Relaxed structures: Fm-3m CoSi2(110) on Pna21 LiB3O5(100)

2 cells of CoSi2(110) on 1 of LiB3O5(100), with [001] along [001]; the film is strained by −2.4% and −2.6% in the plane and +2.0% along its normal. The learned potential PET-MAD placed the film on the substrate, for up to three pairs of terminations. DFT then relaxed up to 6 Å on each side of the interface, with the rest of the substrate held and the rest of the film rigid, and the same atoms of each slab alone.

The interface (30 B, 14 Co, 10 Li, 50 O and 28 Si atoms), relaxed in r2SCAN+rVV10:
132
Lattice="5.168 0 0 0 7.3279 0 0 0 50.4" pbc="T T F"
O 3.79 5.808 7.134
Li 2.333 4.88 7.359
B 4.617 6.177 8.04
O 0.746 5.587 8.215
O 4.349 7.164 9.047
B 1.383 5.574 9.427
O 2.307 4.622 9.601
B 5.109 7.316 10.144
O 1.085 6.553 10.38
O 3.796 3.004 10.494
B 2.874 4.096 10.822
O 4.77 0.892 11.126
B 3.73 1.834 11.107
O 3.629 5.192 11.507
O 1.815 3.664 11.75
Li 2.462 6.777 11.833
O 2.654 1.442 11.901
B 1.806 2.467 12.359
B 4.421 4.878 12.565
O 0.15 5.87 12.98
Li 5.164 0.508 13.221
O 4.39 3.704 13.222
O 1.022 2.164 13.439
B 1.218 5.494 13.777
O 2.232 6.413 13.773
B 0.273 3.248 14.124
O 1.223 4.335 14.483
O 3.807 0.671 14.636
B 2.857 6.912 14.994
B 3.802 1.83 15.342
O 4.816 2.749 15.346
O 3.61 5.818 15.651
O 1.802 0.028 15.907
Li 2.576 4.154 15.928
O 2.729 2.197 16.147
B 1.827 1.211 16.555
B 4.411 6.116 16.714
O 0.145 5.131 17.123
Li 5.16 3.174 17.341
O 4.386 7.3 17.362
O 1.026 1.51 17.618
O 2.232 4.579 17.924
B 1.218 5.498 17.928
B 0.273 0.416 18.275
O 1.223 6.657 18.634
O 3.807 2.993 18.787
B 2.857 4.08 19.145
O 4.816 0.915 19.497
B 3.802 1.834 19.493
O 3.61 5.173 19.802
O 1.802 3.636 20.058
Li 2.576 6.838 20.079
O 2.729 1.467 20.298
B 1.827 2.453 20.706
B 4.411 4.875 20.865
O 0.145 5.861 21.274
Li 5.16 0.49 21.492
O 4.386 3.692 21.513
O 1.026 2.155 21.769
B 1.218 5.494 22.079
O 2.232 6.413 22.075
B 0.273 3.248 22.426
O 1.223 4.335 22.785
O 3.807 0.671 22.938
B 2.857 6.912 23.296
B 3.802 1.83 23.644
O 4.816 2.749 23.648
O 3.618 5.825 23.969
O 1.803 0.035 24.199
Li 2.597 4.173 24.174
O 2.73 2.204 24.441
B 1.829 1.213 24.855
B 4.408 6.122 25.051
O 0.113 5.108 25.495
Li 5.06 3.13 25.623
O 4.399 7.317 25.665
O 1.034 1.531 25.912
O 2.267 4.61 26.25
B 1.19 5.519 26.284
B 0.288 0.421 26.6
O 1.227 6.679 26.918
O 3.687 2.895 27.057
B 2.544 3.67 27.212
O 4.865 0.929 27.822
B 3.831 1.788 27.92
O 1.675 3.501 28.234
O 2.909 1.591 28.896
B 1.851 2.453 29.138
Li 5.153 0.488 29.959
O 0.971 2.216 30.121
Co 2.837 0.523 31.793
Si 1.496 2.421 31.842
Co 2.794 4.285 31.832
Si 4.188 6.043 31.844
Si 1.43 6.068 31.885
Si 3.954 2.422 31.979
Co 0.197 2.401 33.645
Si 1.523 0.554 33.713
Si 4.041 0.551 33.747
Si 1.515 4.258 33.744
Si 4.044 4.255 33.763
Co 0.187 6.068 33.791
Co 2.779 0.583 35.633
Si 1.451 2.403 35.625
Si 4.11 2.403 35.636
Co 2.781 4.226 35.646
Si 1.47 6.07 35.666
Si 4.09 6.069 35.679
Si 1.517 0.573 37.559
Si 4.046 0.572 37.559
Co 0.198 2.405 37.559
Si 1.517 4.237 37.559
Si 4.046 4.236 37.559
Co 0.198 6.069 37.559
Si 1.468 2.402 39.439
Si 4.094 2.402 39.436
Si 1.468 6.066 39.439
Si 4.094 6.066 39.436
Co 2.78 0.569 39.492
Co 2.78 4.233 39.492
Co 0.192 2.404 41.308
Co 0.192 6.067 41.308
Si 1.52 0.573 41.405
Si 4.035 0.573 41.409
Si 1.52 4.237 41.405
Si 4.035 4.237 41.409
Si 1.434 2.405 43.242
Si 4.114 2.406 43.237
Si 1.434 6.069 43.242
Si 4.114 6.07 43.237
Co 2.773 0.573 43.293
Co 2.773 4.237 43.293

The strained slab of Fm-3m CoSi2(110) alone (14 Co and 28 Si atoms), relaxed in r2SCAN+rVV10:
42
Lattice="5.168 0 0 0 7.3279 0 0 0 25.6" pbc="T T F"
Co 2.858 0.605 6.997
Co 2.858 4.269 6.997
Si 1.511 2.437 7.111
Si 4.206 2.437 7.111
Si 1.511 6.101 7.111
Si 4.206 6.101 7.111
Si 1.61 0.605 8.943
Si 4.109 0.605 8.941
Si 1.61 4.269 8.943
Si 4.109 4.269 8.941
Co 0.275 2.437 9.01
Co 0.275 6.101 9.01
Co 2.861 0.605 10.869
Si 1.543 2.437 10.899
Si 4.179 2.437 10.901
Co 2.861 4.269 10.869
Si 1.543 6.101 10.899
Si 4.179 6.101 10.901
Si 1.597 0.604 12.8
Si 4.126 0.604 12.799
Co 0.278 2.436 12.799
Si 1.597 4.268 12.8
Si 4.126 4.268 12.799
Co 0.278 6.1 12.799
Co 2.861 0.601 14.732
Si 1.548 2.434 14.679
Si 4.174 2.434 14.676
Co 2.861 4.264 14.732
Si 1.548 6.098 14.679
Si 4.174 6.098 14.676
Co 0.272 2.435 16.548
Co 0.272 6.099 16.548
Si 1.6 0.604 16.645
Si 4.116 0.604 16.649
Si 1.6 4.268 16.645
Si 4.116 4.268 16.649
Co 2.854 0.605 18.533
Si 1.515 2.437 18.482
Si 4.195 2.438 18.477
Co 2.854 4.269 18.533
Si 1.515 6.101 18.482
Si 4.195 6.102 18.477

The interface (30 B, 14 Co, 10 Li, 50 O and 28 Si atoms), relaxed in r2SCAN+rVV10:
132
Lattice="5.168 0 0 0 7.3279 0 0 0 48" pbc="T T F"
O 3.68 0.762 6.979
B 3.414 2.059 7.447
B 2.969 7.091 7.553
O 4.255 3.017 7.67
O 3.583 5.865 7.813
O 2.062 2.289 7.883
O 1.71 7.278 8.07
Li 2.756 4.109 8.205
B 1.464 1.24 8.52
B 4.419 6.055 8.903
O 0.214 5.122 9.212
Li 5.064 3.164 9.335
O 0.797 1.462 9.673
O 4.262 7.159 9.65
O 2.259 4.605 10.112
B 1.234 5.503 10.08
B 0.185 0.372 10.454
O 1.188 6.656 10.793
O 3.782 2.988 10.954
B 2.855 4.081 11.334
O 4.806 0.922 11.684
B 3.791 1.84 11.67
O 3.61 5.173 11.987
O 1.802 3.636 12.243
Li 2.576 6.838 12.264
O 2.729 1.467 12.483
B 1.827 2.453 12.892
B 4.411 4.875 13.05
O 0.145 5.861 13.459
Li 5.16 0.49 13.677
O 4.386 3.692 13.698
O 1.026 2.155 13.954
B 1.218 5.494 14.264
O 2.232 6.413 14.26
B 0.273 3.248 14.611
O 1.223 4.335 14.97
O 3.807 0.671 15.123
B 2.857 6.912 15.482
B 3.802 1.83 15.829
O 4.816 2.749 15.833
O 3.61 5.818 16.138
O 1.802 0.028 16.395
Li 2.576 4.154 16.416
O 2.729 2.197 16.634
B 1.827 1.211 17.043
B 4.411 6.116 17.201
O 0.145 5.131 17.61
Li 5.16 3.174 17.828
O 4.386 7.3 17.849
O 1.026 1.51 18.105
O 2.232 4.579 18.411
B 1.218 5.498 18.415
B 0.273 0.416 18.762
O 1.223 6.657 19.121
O 3.807 2.993 19.274
B 2.857 4.08 19.633
O 4.816 0.915 19.984
B 3.802 1.834 19.98
O 3.61 5.173 20.289
O 1.802 3.636 20.545
Li 2.576 6.838 20.567
O 2.729 1.467 20.785
B 1.827 2.453 21.194
B 4.411 4.875 21.352
O 0.145 5.861 21.761
Li 5.16 0.49 21.979
O 4.386 3.692 22
O 1.031 2.161 22.256
O 2.226 6.418 22.549
B 1.214 5.494 22.567
B 0.275 3.252 22.91
O 1.208 4.345 23.286
O 3.782 0.68 23.443
B 2.782 6.961 23.774
O 4.848 2.736 24.139
B 3.827 1.831 24.162
O 3.407 5.87 24.54
O 1.691 0.154 24.594
Li 2.505 4.152 24.844
O 2.801 2.2 25.032
B 1.838 1.264 25.333
B 4.088 6.087 25.683
Li 0.159 3.196 26.129
O 4.29 0.034 26.191
O 4.738 5.037 26.261
O 0.994 1.464 26.414
O 1.757 4.314 26.551
B 0.361 0.264 26.734
B 0.894 5.259 26.735
O 1.143 6.567 27.234
Co 1.175 6.707 29.389
Si 2.533 1.246 29.636
Si 4.982 1.252 29.623
Co 1.18 3.067 29.599
Si 2.55 4.871 29.656
Si 4.974 4.855 29.67
Si 2.405 6.72 31.413
Si 5.113 6.724 31.398
Co 3.762 1.205 31.546
Si 5.086 3.049 31.519
Si 2.433 3.052 31.524
Co 3.763 4.903 31.579
Si 2.489 1.21 33.429
Si 5.019 1.213 33.44
Co 1.171 3.037 33.43
Si 2.48 4.87 33.444
Co 1.163 6.706 33.368
Si 5.028 4.865 33.456
Co 3.748 1.207 35.336
Si 2.428 3.038 35.336
Si 5.067 3.039 35.336
Co 3.748 4.871 35.336
Si 2.428 6.703 35.336
Si 5.067 6.703 35.336
Si 2.476 1.205 37.213
Si 5.019 1.204 37.216
Si 2.476 4.869 37.213
Si 5.019 4.868 37.216
Co 1.163 3.035 37.269
Co 1.163 6.699 37.269
Co 3.742 1.206 39.085
Co 3.742 4.87 39.085
Si 2.417 3.039 39.186
Si 5.07 3.039 39.182
Si 2.417 6.703 39.186
Si 5.07 6.703 39.182
Si 2.497 1.209 41.014
Si 4.985 1.207 41.019
Si 2.497 4.873 41.014
Si 4.985 4.871 41.019
Co 1.156 3.039 41.07
Co 1.156 6.703 41.07
